Relaxed structures: Fd-3m MgAl2O4(110) on Fm-3m CaF2(110)

1 cell of MgAl2O4(110) on 2 of CaF2(110), with [1-10] along [001]; the film is strained by −4.8% and −4.8% in the plane and +3.5% along its normal. The learned potential PET-MAD placed the film on the substrate, for up to three pairs of terminations. DFT then relaxed up to 6 Å on each side of the interface, with the rest of the substrate held and the rest of the film rigid, and the same atoms of each slab alone.

The interface (28 Al, 20 Ca, 40 F, 14 Mg and 56 O atoms), relaxed in r2SCAN+rVV10:
158
Lattice="0 5.4269 0 -7.6747 0 0 0 0 53.76" pbc="T T F"
F -7.672 1.426 6.956
F -3.835 1.426 6.956
F -7.671 4 6.964
F -3.834 4 6.964
Ca -5.753 2.713 7.144
Ca -1.916 2.713 7.144
Ca -7.673 0 8.815
Ca -3.836 0 8.815
F -5.754 1.349 8.918
F -1.917 1.349 8.918
F -5.754 4.078 8.92
F -1.916 4.078 8.92
F -7.673 1.355 10.802
F -3.836 1.355 10.802
Ca -5.755 2.713 10.837
Ca -1.918 2.713 10.837
F -7.674 4.071 10.803
F -3.836 4.071 10.803
Ca -3.837 0 12.732
Ca 0 0 12.732
F -5.756 1.357 12.732
F -1.919 1.357 12.732
F -5.756 4.07 12.732
F -1.919 4.07 12.732
F -3.837 1.357 14.65
F 0 1.357 14.65
Ca -5.756 2.713 14.65
Ca -1.919 2.713 14.65
F -3.837 4.07 14.65
F 0 4.07 14.65
Ca -3.837 0 16.569
Ca 0 0 16.569
F -5.756 1.357 16.569
F -1.919 1.357 16.569
F -5.756 4.07 16.569
F -1.919 4.07 16.569
F -3.837 1.357 18.488
F 0 1.357 18.488
Ca -5.756 2.713 18.488
Ca -1.919 2.713 18.488
F -3.837 4.07 18.488
F 0 4.07 18.488
Ca -7.661 0.014 20.397
Ca -3.845 0.016 20.376
F -5.768 1.39 20.388
F -1.9 1.363 20.437
F -5.756 4.093 20.403
F -1.913 4.089 20.378
F -3.822 4.029 22.236
F -3.929 1.367 22.284
Ca -1.897 2.717 22.342
F -0.007 4.086 22.275
F -7.556 1.377 22.377
Ca -5.756 2.794 22.374
Ca -3.703 5.373 24.047
F -1.94 1.317 24.096
Ca -0.132 0.025 24.185
F -1.88 4.071 24.18
F -5.808 4.275 24.225
F -5.575 1.46 24.619
O -3.961 0.136 26.235
Al -5.558 0.904 26.344
O -7.404 0.838 26.383
O -5.622 2.354 27.412
Mg -2.75 0.963 27.505
Mg -4.362 3.922 27.482
O -1.629 2.459 27.636
Al -7.544 2.257 27.686
O -1.623 4.963 27.826
O -5.759 5.18 27.832
Al -7.578 5.152 27.87
O -7.523 3.653 28.872
O -7.353 1.08 29.051
Al -1.754 3.656 29.054
Al -5.536 0.958 29.226
O -3.721 0.987 29.273
O -3.593 3.691 29.278
O -5.484 2.199 30.614
Al -3.627 2.343 30.587
O -1.778 2.488 30.586
Mg -6.625 3.682 30.582
O -1.759 4.88 30.61
Al -3.611 5.043 30.59
O -5.494 5.181 30.64
Mg -0.709 0.98 30.656
O -3.703 0.978 31.893
O -3.546 3.689 31.893
Al -5.543 0.976 32.08
Al -1.706 3.69 32.08
O -7.384 0.976 32.267
O -7.54 3.69 32.267
Mg -2.761 0.975 33.554
O -5.597 2.188 33.554
Al -7.462 2.333 33.554
O -1.652 2.478 33.554
Mg -4.488 3.691 33.554
O -1.65 4.899 33.554
Al -7.462 5.046 33.554
O -5.599 5.194 33.554
O -7.384 0.976 34.842
O -7.54 3.691 34.842
Al -5.543 0.976 35.029
Al -1.706 3.69 35.029
O -3.702 0.977 35.216
O -3.547 3.689 35.215
Mg -0.65 0.978 36.503
O -5.487 2.186 36.503
Al -3.625 2.333 36.503
O -1.762 2.48 36.503
Mg -6.599 3.688 36.503
O -1.76 4.901 36.503
Al -3.625 5.046 36.503
O -5.489 5.192 36.502
O -3.703 0.978 37.791
O -3.546 3.689 37.791
Al -5.543 0.976 37.977
Al -1.706 3.69 37.978
O -7.384 0.976 38.164
O -7.54 3.69 38.164
Mg -2.761 0.975 39.452
O -5.597 2.188 39.451
Al -7.462 2.333 39.452
O -1.652 2.478 39.451
Mg -4.488 3.691 39.452
O -1.65 4.899 39.452
Al -7.462 5.046 39.452
O -5.599 5.194 39.452
O -7.384 0.976 40.739
O -7.54 3.691 40.739
Al -5.543 0.976 40.927
Al -1.706 3.69 40.926
O -3.702 0.977 41.113
O -3.547 3.689 41.113
O -5.499 2.219 42.322
Mg -0.716 0.968 42.353
Al -3.602 2.338 42.412
O -1.758 2.497 42.386
Mg -6.641 3.711 42.434
O -1.777 4.883 42.418
Al -3.624 5.033 42.424
O -5.486 5.183 42.37
Al -5.548 1.033 43.693
O -3.736 0.961 43.731
O -3.598 3.685 43.727
O -7.342 0.822 43.948
Al -1.76 3.712 43.955
O -7.536 3.687 44.147
Al -7.603 2.183 45.146
O -5.743 2.186 45.093
O -1.657 2.382 45.166
Al -7.531 5.077 45.348
O -1.632 4.895 45.383
Mg -2.768 0.958 45.581
Mg -4.316 3.402 45.558
O -5.632 4.896 45.731
Al -5.566 1.062 46.506
O -7.356 1.066 46.597
O -4.033 1.733 46.869

The strained slab of Fd-3m MgAl2O4(110) alone (28 Al, 14 Mg and 56 O atoms), relaxed in r2SCAN+rVV10:
98
Lattice="0 5.4269 0 -7.6747 0 0 0 0 34.56" pbc="T T F"
O -4.02 1.79 6.895
O -7.338 1.122 7.171
Al -5.551 1.121 7.263
O -5.612 4.958 8.053
Mg -2.754 1.011 8.177
Mg -4.297 3.455 8.205
O -1.616 4.953 8.388
Al -7.516 5.131 8.42
Al -7.592 2.235 8.619
O -1.645 2.433 8.604
O -5.725 2.238 8.68
O -7.52 3.74 9.621
O -7.331 0.879 9.82
Al -1.745 3.766 9.814
O -3.721 1.014 10.043
O -3.583 3.737 10.047
Al -5.535 1.086 10.078
Mg -6.63 3.764 11.342
Mg -0.695 1.021 11.424
Al -3.587 2.392 11.365
O -1.74 2.55 11.387
O -1.76 4.938 11.355
Al -3.609 5.087 11.354
O -5.473 5.236 11.405
O -5.484 2.273 11.451
O -3.687 1.032 12.67
O -3.53 3.743 12.67
Al -5.527 1.031 12.857
Al -1.689 3.744 12.857
O -7.368 1.03 13.044
O -7.523 3.744 13.044
Mg -2.745 1.029 14.331
O -5.58 2.242 14.331
Al -7.446 2.387 14.331
O -1.635 2.532 14.331
Mg -4.471 3.745 14.331
O -1.633 4.954 14.331
Al -7.446 5.101 14.331
O -5.583 5.248 14.331
O -7.367 1.03 15.619
O -7.524 3.745 15.619
Al -5.527 1.03 15.806
Al -1.689 3.744 15.806
O -3.686 1.031 15.993
O -3.53 3.744 15.992
Mg -0.634 1.032 17.28
O -5.471 2.24 17.28
Al -3.608 2.387 17.28
O -1.745 2.535 17.28
Mg -6.582 3.743 17.28
O -1.743 4.955 17.28
Al -3.608 5.101 17.28
O -5.473 5.246 17.279
O -3.687 1.032 18.568
O -3.53 3.743 18.568
Al -5.527 1.031 18.755
Al -1.689 3.744 18.755
O -7.368 1.03 18.941
O -7.523 3.744 18.942
Mg -2.745 1.029 20.229
O -5.58 2.242 20.229
Al -7.446 2.387 20.229
O -1.635 2.532 20.228
Mg -4.471 3.745 20.229
O -1.633 4.954 20.229
Al -7.446 5.101 20.229
O -5.583 5.248 20.229
O -7.367 1.03 21.516
O -7.524 3.745 21.516
Al -5.527 1.03 21.704
Al -1.689 3.744 21.703
O -3.686 1.031 21.89
O -3.53 3.744 21.89
Mg -0.7 1.022 23.131
O -5.482 2.273 23.1
O -5.469 5.237 23.147
Al -3.586 2.393 23.189
O -1.741 2.551 23.163
Mg -6.625 3.765 23.211
O -1.761 4.937 23.195
Al -3.607 5.087 23.201
O -3.72 1.015 24.508
Al -5.531 1.087 24.47
O -3.581 3.739 24.505
O -7.325 0.876 24.725
Al -1.744 3.766 24.732
O -7.52 3.741 24.924
Al -7.586 2.237 25.923
O -5.726 2.24 25.87
O -1.64 2.437 25.943
Al -7.514 5.131 26.125
O -1.616 4.95 26.16
Mg -4.299 3.457 26.335
Mg -2.751 1.013 26.358
O -5.615 4.95 26.508
Al -5.55 1.116 27.283
O -7.34 1.12 27.375
O -4.016 1.787 27.646
